Relaxed structures: R-3c Al2O3(01-12) on Pnma Ca2Si(001)

3 cells of Al2O3(01-12) on 2 of Ca2Si(001), with [2-1-10] along [010]; the film is strained by +1.3% and −1.1% in the plane and +0.1% along its normal. The learned potential PET-MAD placed the film on the substrate, for up to three pairs of terminations. DFT then relaxed up to 6 Å on each side of the interface, with the rest of the substrate held and the rest of the film rigid, and the same atoms of each slab alone.

The strained slab of R-3c Al2O3(01-12) alone (60 Al and 90 O atoms), relaxed in r2SCAN+rVV10:
150
Lattice="4.809 0 0 0 15.1796 0 0 0 30.24" pbc="T T F"
O 1.64 0.03 7.148
O 0.78 2.56 7.148
O 1.64 5.09 7.148
O 0.78 7.62 7.148
O 1.64 10.149 7.148
O 0.78 12.68 7.148
Al 0.146 0.901 7.551
Al 2.274 3.431 7.551
Al 0.146 5.961 7.551
Al 2.274 8.491 7.551
Al 0.146 11.021 7.551
Al 2.274 13.551 7.551
O 3.356 1.988 8.058
O 3.874 4.518 8.058
O 3.355 7.048 8.058
O 3.874 9.578 8.058
O 3.356 12.107 8.058
O 3.874 14.637 8.057
Al 2.426 0.568 8.828
Al 4.803 3.098 8.828
Al 2.426 5.628 8.828
Al 4.803 8.158 8.828
Al 2.425 10.688 8.828
Al 4.803 13.218 8.828
O 0.746 1.289 9.281
O 1.674 3.818 9.281
O 0.746 6.349 9.281
O 1.675 8.878 9.281
O 0.745 11.408 9.281
O 1.674 13.939 9.281
O 3.151 0.489 10.551
O 4.077 3.018 10.551
O 3.151 5.548 10.551
O 4.077 8.078 10.551
O 3.151 10.608 10.55
O 4.077 13.138 10.551
Al 0.005 1.238 10.944
Al 2.414 3.769 10.944
Al 0.005 6.298 10.944
Al 2.414 8.828 10.945
Al 0.005 11.358 10.944
Al 2.415 13.888 10.944
O 1.475 2.35 11.656
O 0.944 4.88 11.657
O 1.475 7.41 11.657
O 0.944 9.94 11.657
O 1.475 12.47 11.656
O 0.944 15 11.657
Al 2.414 0.931 12.348
Al 0.006 3.461 12.348
Al 2.414 5.991 12.348
Al 0.006 8.521 12.348
Al 2.414 11.051 12.348
Al 0.006 13.581 12.348
O 4.084 1.679 12.702
O 3.144 4.21 12.702
O 4.084 6.739 12.702
O 3.144 9.27 12.702
O 4.084 11.799 12.702
O 3.144 14.33 12.702
O 0.74 3.374 14.05
O 0.74 8.434 14.05
O 0.74 13.494 14.05
O 1.679 0.845 14.051
O 1.679 5.905 14.051
O 1.679 10.965 14.051
Al 0.009 1.594 14.404
Al 2.409 4.124 14.404
Al 0.009 6.654 14.404
Al 2.409 9.184 14.404
Al 0.009 11.714 14.404
Al 2.409 14.243 14.404
O 3.88 0.172 15.114
O 3.349 2.701 15.113
O 3.88 5.231 15.114
O 3.349 7.761 15.113
O 3.88 10.291 15.114
O 3.349 12.821 15.113
Al 2.41 1.28 15.823
Al 0.009 3.81 15.824
Al 2.41 6.34 15.823
Al 0.009 8.87 15.824
Al 2.41 11.399 15.823
Al 0.009 13.93 15.824
O 0.74 2.029 16.178
O 1.68 4.558 16.178
O 0.74 7.089 16.178
O 1.68 9.618 16.178
O 0.74 12.149 16.178
O 1.68 14.678 16.178
O 3.144 1.193 17.525
O 4.084 3.724 17.526
O 3.144 6.253 17.525
O 4.084 8.784 17.526
O 3.144 11.313 17.525
O 4.084 13.843 17.526
Al 0.005 1.942 17.879
Al 2.414 4.473 17.88
Al 0.005 7.002 17.879
Al 2.414 9.532 17.88
Al 0.005 12.062 17.879
Al 2.414 14.592 17.88
O 0.944 0.52 18.589
O 1.476 3.05 18.59
O 0.944 5.58 18.589
O 1.476 8.11 18.59
O 0.944 10.64 18.589
O 1.476 13.17 18.59
Al 2.414 1.63 19.296
Al 0.006 4.16 19.296
Al 2.414 6.69 19.296
Al 0.006 9.22 19.296
Al 2.414 11.749 19.296
Al 0.006 14.28 19.296
O 4.077 2.381 19.681
O 3.152 4.91 19.681
O 4.077 7.441 19.681
O 3.152 9.97 19.681
O 4.077 12.501 19.681
O 3.152 15.03 19.681
O 1.675 1.579 20.958
O 0.746 4.11 20.956
O 1.675 6.638 20.958
O 0.746 9.17 20.956
O 1.675 11.698 20.958
O 0.746 14.229 20.956
Al 4.803 2.3 21.408
Al 2.427 4.829 21.408
Al 4.803 7.359 21.408
Al 2.427 9.888 21.408
Al 4.803 12.419 21.408
Al 2.427 14.948 21.408
O 3.874 0.883 22.186
O 3.356 3.413 22.186
O 3.874 5.943 22.186
O 3.356 8.473 22.186
O 3.874 11.003 22.186
O 3.356 13.532 22.186
Al 2.274 1.968 22.686
Al 0.148 4.499 22.686
Al 2.274 7.028 22.686
Al 0.148 9.559 22.686
Al 2.274 12.088 22.686
Al 0.148 14.619 22.686
O 1.641 0.313 23.092
O 0.781 2.844 23.092
O 1.641 5.373 23.092
O 0.781 7.904 23.092
O 1.641 10.433 23.092
O 0.781 12.963 23.092
